Relaxed surfaces of Ga2O3 (C2/m)

Miller indices refer to the conventional cell with roughly a = 12.2 Å, b = 3.0 Å, c = 5.8 Å, beta = 103.8°. A slab's termination, or an adsorbate's site, needn't be the most stable one. Unless it was free, the lattice is the bulk crystal's, which may come from another functional.

A (100) slab with OH added as an adsorbate (16 Ga, 1 H and 25 O atoms, net moment 1 μB), relaxed in r2SCAN with the first 20 atoms held:
42
Lattice="-6.0781 0 0 -3.0391 -5.8077 0 0 0 24.0186" pbc="T T F"
O -6.078 -2.718 5.757
O -3.039 -2.718 5.757
O -6.078 -0.213 5.773
O -3.039 -0.213 5.773
Ga -4.559 -1.468 6.028
Ga -1.52 -1.468 6.028
Ga -6.078 -4.366 6.627
Ga -3.039 -4.366 6.627
O -7.598 -4.354 7.689
O -4.559 -4.354 7.689
O -4.559 -1.487 7.922
O -1.52 -1.487 7.922
Ga -6.078 -1.457 8.943
Ga -3.039 -1.457 8.943
Ga -7.598 -4.433 9.636
Ga -4.559 -4.433 9.636
O -6.078 -5.644 9.782
O -3.039 -5.644 9.782
O -6.078 -3.076 9.844
O -3.039 -3.076 9.844
O -7.592 -4.238 11.678
O -4.564 -4.233 11.677
O -4.552 -1.654 11.746
O -1.525 -1.652 11.744
Ga -6.079 -2.864 11.87
Ga -3.038 -2.875 11.868
Ga -4.537 -0.041 12.613
Ga -1.541 -0.034 12.604
O -6.081 -0.01 13.598
O -3.036 -0.016 13.674
O -6.081 -2.962 13.81
O -3.034 -2.949 13.809
Ga -1.519 -2.896 14.849
Ga -4.557 -2.954 14.863
Ga -6.098 -0.056 15.484
Ga -3.031 -0.08 15.633
O -4.52 -4.579 15.747
O -7.659 -4.548 15.728
O -4.6 -1.303 15.704
O -1.501 -1.308 15.781
O -6.534 -5.364 17.494
H -6.024 -4.552 17.651

A (100) slab with OH added as an adsorbate (16 Ga, 1 H and 25 O atoms, net moment 1 μB), relaxed in r2SCAN with the first 20 atoms held:
42
Lattice="-6.0781 0 0 -3.0391 -5.8077 0 0 0 24.0186" pbc="T T F"
O -6.078 -2.718 5.757
O -3.039 -2.718 5.757
O -6.078 -0.213 5.773
O -3.039 -0.213 5.773
Ga -4.559 -1.468 6.028
Ga -1.52 -1.468 6.028
Ga -6.078 -4.366 6.627
Ga -3.039 -4.366 6.627
O -7.598 -4.354 7.689
O -4.559 -4.354 7.689
O -4.559 -1.487 7.922
O -1.52 -1.487 7.922
Ga -6.078 -1.457 8.943
Ga -3.039 -1.457 8.943
Ga -7.598 -4.433 9.636
Ga -4.559 -4.433 9.636
O -6.078 -5.644 9.782
O -3.039 -5.644 9.782
O -6.078 -3.076 9.844
O -3.039 -3.076 9.844
O -7.605 -4.236 11.677
O -4.552 -4.232 11.677
O -4.567 -1.659 11.744
O -1.513 -1.654 11.742
Ga -6.08 -2.878 11.876
Ga -3.038 -2.865 11.871
Ga -4.583 -0.044 12.599
Ga -1.495 -0.037 12.6
O -6.077 -5.803 13.58
O -6.079 -0.004 13.669
O -3.037 -2.956 13.814
O -6.086 -2.942 13.821
Ga -7.603 -2.969 14.866
Ga -4.56 -2.927 14.873
Ga -6.108 -5.795 15.456
Ga -6.052 -0.006 15.628
O -4.512 -1.274 15.689
O -1.588 -1.301 15.716
O -7.584 -4.555 15.798
O -4.602 -4.564 15.751
O -0.385 -0.561 17.493
H -4.161 -5.798 17.766

A (100) slab with OH added as an adsorbate (16 Ga, 1 H and 25 O atoms, net moment 1 μB), relaxed in r2SCAN with the first 20 atoms held:
42
Lattice="-6.0781 0 0 -3.0391 -5.8077 0 0 0 24.0186" pbc="T T F"
O -6.078 -2.718 5.757
O -3.039 -2.718 5.757
O -6.078 -0.213 5.773
O -3.039 -0.213 5.773
Ga -4.559 -1.468 6.028
Ga -1.52 -1.468 6.028
Ga -6.078 -4.366 6.627
Ga -3.039 -4.366 6.627
O -7.598 -4.354 7.689
O -4.559 -4.354 7.689
O -4.559 -1.487 7.922
O -1.52 -1.487 7.922
Ga -6.078 -1.457 8.943
Ga -3.039 -1.457 8.943
Ga -7.598 -4.433 9.636
Ga -4.559 -4.433 9.636
O -6.078 -5.644 9.782
O -3.039 -5.644 9.782
O -6.078 -3.076 9.844
O -3.039 -3.076 9.844
O -7.595 -4.236 11.676
O -4.563 -4.237 11.665
O -4.558 -1.672 11.725
O -1.519 -1.68 11.75
Ga -6.07 -2.884 11.9
Ga -3.043 -2.885 11.887
Ga -4.568 -0.054 12.559
Ga -1.539 -0.047 12.557
O -3.052 -0.019 13.589
O -0.016 -0.003 13.566
O -3.041 -2.969 13.833
O -6.028 -2.967 13.856
Ga -7.581 -2.959 14.857
Ga -4.505 -2.95 14.98
Ga -6.107 -0.079 15.442
Ga -3.078 -0.075 15.479
O -4.581 -4.66 15.743
O -1.539 -1.312 15.721
O -4.619 -1.244 15.694
O -7.59 -4.589 15.774
O -3.434 -3.143 17.028
H -2.638 -3.715 17.06

A (100) slab (16 Ga and 24 O atoms), relaxed in HSE06+D4 with the first 20 atoms held:
40
Lattice="-6.0781 0 0 -3.0391 -5.8077 0 0 0 24.0186" pbc="T T F"
O -6.078 -2.718 5.757
O -3.039 -2.718 5.757
O -6.078 -0.213 5.773
O -3.039 -0.213 5.773
Ga -4.559 -1.468 6.028
Ga -1.52 -1.468 6.028
Ga -6.078 -4.366 6.627
Ga -3.039 -4.366 6.627
O -7.598 -4.354 7.689
O -4.559 -4.354 7.689
O -4.559 -1.487 7.922
O -1.52 -1.487 7.922
Ga -6.078 -1.457 8.943
Ga -3.039 -1.457 8.943
Ga -7.598 -4.433 9.636
Ga -4.559 -4.433 9.636
O -6.078 -5.644 9.782
O -3.039 -5.644 9.782
O -6.078 -3.076 9.844
O -3.039 -3.076 9.844
O -7.598 -4.232 11.661
O -4.559 -4.232 11.661
O -4.559 -1.674 11.715
O -1.52 -1.674 11.715
Ga -6.078 -2.878 11.865
Ga -3.039 -2.878 11.865
Ga -4.559 -0.051 12.538
Ga -1.52 -0.051 12.538
O -6.078 -0.022 13.55
O -3.039 -0.022 13.55
O -6.078 -2.959 13.803
O -3.039 -2.959 13.803
Ga -7.598 -2.949 14.853
Ga -4.559 -2.949 14.853
Ga -6.078 -0.039 15.437
Ga -3.039 -0.039 15.437
O -7.598 -4.6 15.712
O -4.559 -4.6 15.712
O -4.559 -1.291 15.696
O -1.52 -1.291 15.696

A (100) slab with OH added as an adsorbate (16 Ga, 1 H and 25 O atoms, net moment 1 μB), relaxed in HSE06+D4 with the first 20 atoms held:
42
Lattice="-6.0781 0 0 -3.0391 -5.8077 0 0 0 24.0186" pbc="T T F"
O -6.078 -2.718 5.757
O -3.039 -2.718 5.757
O -6.078 -0.213 5.773
O -3.039 -0.213 5.773
Ga -4.559 -1.468 6.028
Ga -1.52 -1.468 6.028
Ga -6.078 -4.366 6.627
Ga -3.039 -4.366 6.627
O -7.598 -4.354 7.689
O -4.559 -4.354 7.689
O -4.559 -1.487 7.922
O -1.52 -1.487 7.922
Ga -6.078 -1.457 8.943
Ga -3.039 -1.457 8.943
Ga -7.598 -4.433 9.636
Ga -4.559 -4.433 9.636
O -6.078 -5.644 9.782
O -3.039 -5.644 9.782
O -6.078 -3.076 9.844
O -3.039 -3.076 9.844
O -4.564 -4.23 11.649
O -7.592 -4.235 11.65
O -4.553 -1.659 11.708
O -1.524 -1.658 11.707
Ga -6.079 -2.861 11.839
Ga -3.038 -2.871 11.837
Ga -1.539 -0.038 12.545
Ga -4.54 -0.044 12.554
O -6.081 -0.016 13.532
O -3.037 -0.021 13.601
O -6.082 -2.965 13.762
O -3.035 -2.952 13.76
Ga -4.557 -2.958 14.8
Ga -7.598 -2.909 14.791
Ga -6.095 -0.057 15.407
Ga -3.03 -0.089 15.538
O -4.598 -1.306 15.631
O -7.653 -4.558 15.662
O -4.521 -4.587 15.671
O -1.502 -1.31 15.7
O -6.546 -5.34 17.407
H -6.045 -4.522 17.547
